Relaxed crystal structures

La5B4N9 (Pbcm), relaxed in r2SCAN:
{"group": "Pbcm", "cell": {"a": 9.804, "b": 12.632, "c": 7.704}, "sites": [["La", "4c", 0.0101, 0.25, 0], ["La", "4d", 0.0053, 0.0049, 0.25], ["La", "4d", 0.3602, 0.8218, 0.25], ["La", "8e", 0.3456, 0.0853, 0.0035], ["B", "4d", 0.2441, 0.2588, 0.25], ["B", "4d", 0.4336, 0.5855, 0.25], ["B", "8e", 0.2263, 0.6288, 0.094], ["N", "4d", 0.1541, 0.3533, 0.25], ["N", "4d", 0.16, 0.6758, 0.25], ["N", "4d", 0.1785, 0.1533, 0.25], ["N", "4d", 0.3916, 0.2735, 0.25], ["N", "4d", 0.4669, 0.0022, 0.25], ["N", "8e", 0.1426, 0.5865, 0.5392], ["N", "8e", 0.3758, 0.6205, 0.0832]]}

BP (P63mc), relaxed in r2SCAN:
{"group": "P6_3mc", "cell": {"a": 3.199, "c": 10.528}, "sites": [["B", "2a", 0, 0, 0], ["B", "2b", "1/3", "2/3", 0.2486], ["P", "2a", 0, 0, 0.1861], ["P", "2b", "1/3", "2/3", 0.4372]]}

BP (P63mc), relaxed in r2SCAN:
{"group": "P6_3mc", "cell": {"a": 3.202, "c": 15.765}, "sites": [["B", "2a", 0, 0, 0], ["B", "2b", "1/3", "2/3", 0.1679], ["B", "2b", "1/3", "2/3", 0.8339], ["P", "2a", 0, 0, 0.126], ["P", "2b", "1/3", "2/3", 0.2923], ["P", "2b", "1/3", "2/3", 0.9584]]}

B3CN3 (Cc), relaxed in r2SCAN:
{"group": "Cc", "cell": {"a": 7.476, "b": 34.961, "c": 4.319, "beta": 112.56}, "sites": [["C", "4a", -0.0005, 0.0171, -0.008], ["C", "4a", -0.0006, 0.018, 0.3261], ["C", "4a", 0, 0.0528, 0.5], ["C", "4a", -0.0001, 0.052, 0.8256], ["B", "4a", 0.001, 0.0888, 0.0106], ["N", "4a", 0.0009, 0.088, 0.3468], ["B", "4a", 0.0017, 0.1241, 0.5168], ["N", "4a", 0.0017, 0.1247, 0.849], ["B", "4a", 0.0021, 0.1604, 0.0155], ["N", "4a", 0.0019, 0.1598, 0.3487], ["B", "4a", 0.002, 0.1958, 0.5151], ["N", "4a", 0.0019, 0.196, 0.8485], ["B", "4a", 0.0019, 0.2317, 0.0149], ["N", "4a", 0.0017, 0.2316, 0.3483], ["B", "4a", 0.0018, 0.2674, 0.5148], ["N", "4a", 0.0015, 0.2675, 0.8482], ["B", "4a", 0.002, 0.3033, 0.0149], ["N", "4a", 0.0018, 0.3032, 0.3483], ["B", "4a", 0.0028, 0.339, 0.5154], ["N", "4a", 0.0026, 0.339, 0.8488], ["B", "4a", 0.0046, 0.3749, 0.0166], ["N", "4a", 0.0041, 0.3748, 0.3499], ["B", "4a", 0.0068, 0.4107, 0.5183], ["N", "4a", 0.0067, 0.4106, 0.8517], ["B", "4a", 0.0097, 0.4464, 0.0203], ["N", "4a", 0.0096, 0.4463, 0.3538], ["B", "4a", 0.0106, 0.4821, 0.5212], ["N", "4a", 0.0105, 0.4821, 0.8545]]}

B7C2N7 (Cm), relaxed in r2SCAN:
{"group": "Cm", "cell": {"a": 7.475, "b": 29.975, "c": 4.322, "beta": 112.64}, "sites": [["C", "2a", 0, 0, -0.008], ["C", "2a", -0.0001, 0, 0.3293], ["C", "4b", 0.0003, 0.0406, 0.502], ["C", "4b", 0.0001, 0.0405, 0.8287], ["B", "4b", 0.0013, 0.0833, 0.0135], ["N", "4b", 0.0011, 0.0819, 0.3491], ["B", "4b", 0.002, 0.1241, 0.5195], ["N", "4b", 0.002, 0.125, 0.8517], ["B", "4b", 0.0025, 0.1665, 0.0184], ["N", "4b", 0.0023, 0.1658, 0.3516], ["B", "4b", 0.0026, 0.2078, 0.5182], ["N", "4b", 0.0025, 0.2081, 0.8516], ["B", "4b", 0.0027, 0.2498, 0.0182], ["N", "4b", 0.0025, 0.2495, 0.3516], ["B", "4b", 0.0029, 0.2913, 0.5183], ["N", "4b", 0.0026, 0.2914, 0.8517], ["B", "4b", 0.0036, 0.3332, 0.0188], ["N", "4b", 0.0033, 0.3331, 0.3522], ["B", "4b", 0.0051, 0.3749, 0.5198], ["N", "4b", 0.0046, 0.3748, 0.8531], ["B", "4b", 0.0069, 0.4167, 0.0213], ["N", "4b", 0.0069, 0.4165, 0.3548], ["B", "4b", 0.0093, 0.4584, 0.5231], ["N", "4b", 0.0092, 0.4583, 0.8565], ["B", "2a", 0.5096, 0, 0.0236], ["N", "2a", 0.5095, 0, 0.3567]]}
